Relaxed structures: Ca2CoNi3

A uniaxial stress strained Ca2CoNi3 along [010]. Positive strain is tensile. Indices refer to the conventional cell of the ordered crystal (C2/m). On the cubic axes of the simpler crystal in which Co and Ni aren't told apart, [010] is of the type <110>. The atoms and the rest of the lattice relaxed, so that the only stress is the imposed one.

Ca2CoNi3 (C2/m), +1.2% uniaxial strain along [010], spin-polarized, relaxed in PBEsol:
{"group": "C2/m", "cell": {"a": 8.532, "b": 5.096, "c": 4.932, "beta": 124.37}, "sites": [["Ca", "4i", 0.1266, 0.5, 0.3754], ["Co", "2a", 0, 0, 0], ["Ni", "2c", 0, 0, 0.5], ["Ni", "4e", 0.25, 0.25, 0]]}

Ca2CoNi3 (C2/m), +1.2% uniaxial strain along [010], spin-polarized, relaxed in r2SCAN:
{"group": "C2/m", "cell": {"a": 8.559, "b": 5.203, "c": 4.996, "beta": 123.51}, "sites": [["Ca", "4i", 0.127, 0.5, 0.3737], ["Co", "2a", 0, 0, 0], ["Ni", "2c", 0, 0, 0.5], ["Ni", "4e", 0.25, 0.25, 0]]}

Ca2CoNi3 (C2/m), +2.4% uniaxial strain along [010], spin-polarized, relaxed in PBEsol:
{"group": "C2/m", "cell": {"a": 8.5, "b": 5.156, "c": 4.921, "beta": 124.38}, "sites": [["Ca", "4i", 0.1272, 0.5, 0.3759], ["Co", "2a", 0, 0, 0], ["Ni", "2c", 0, 0, 0.5], ["Ni", "4e", 0.25, 0.25, 0]]}

Ca2CoNi3 (C2/m), +2.4% uniaxial strain along [010], spin-polarized, relaxed in r2SCAN:
{"group": "C2/m", "cell": {"a": 8.528, "b": 5.265, "c": 4.985, "beta": 123.6}, "sites": [["Ca", "4i", 0.1276, 0.5, 0.3742], ["Co", "2a", 0, 0, 0], ["Ni", "2c", 0, 0, 0.5], ["Ni", "4e", 0.25, 0.25, 0]]}

Ca2CoNi3 (C2/m), +3.6% uniaxial strain along [010], spin-polarized, relaxed in PBEsol:
{"group": "C2/m", "cell": {"a": 8.47, "b": 5.216, "c": 4.91, "beta": 124.4}, "sites": [["Ca", "4i", 0.1277, 0.5, 0.3765], ["Co", "2a", 0, 0, 0], ["Ni", "2c", 0, 0, 0.5], ["Ni", "4e", 0.25, 0.25, 0]]}

Ca2CoNi3 (C2/m), +3.6% uniaxial strain along [010], other dimensions held, spin-polarized, relaxed in PBEsol:
{"group": "C2/m", "cell": {"a": 8.564, "b": 5.216, "c": 4.943, "beta": 124.36}, "sites": [["Ca", "4i", 0.1276, 0.5, 0.3764], ["Co", "2a", 0, 0, 0], ["Ni", "2c", 0, 0, 0.5], ["Ni", "4e", 0.25, 0.25, 0]]}
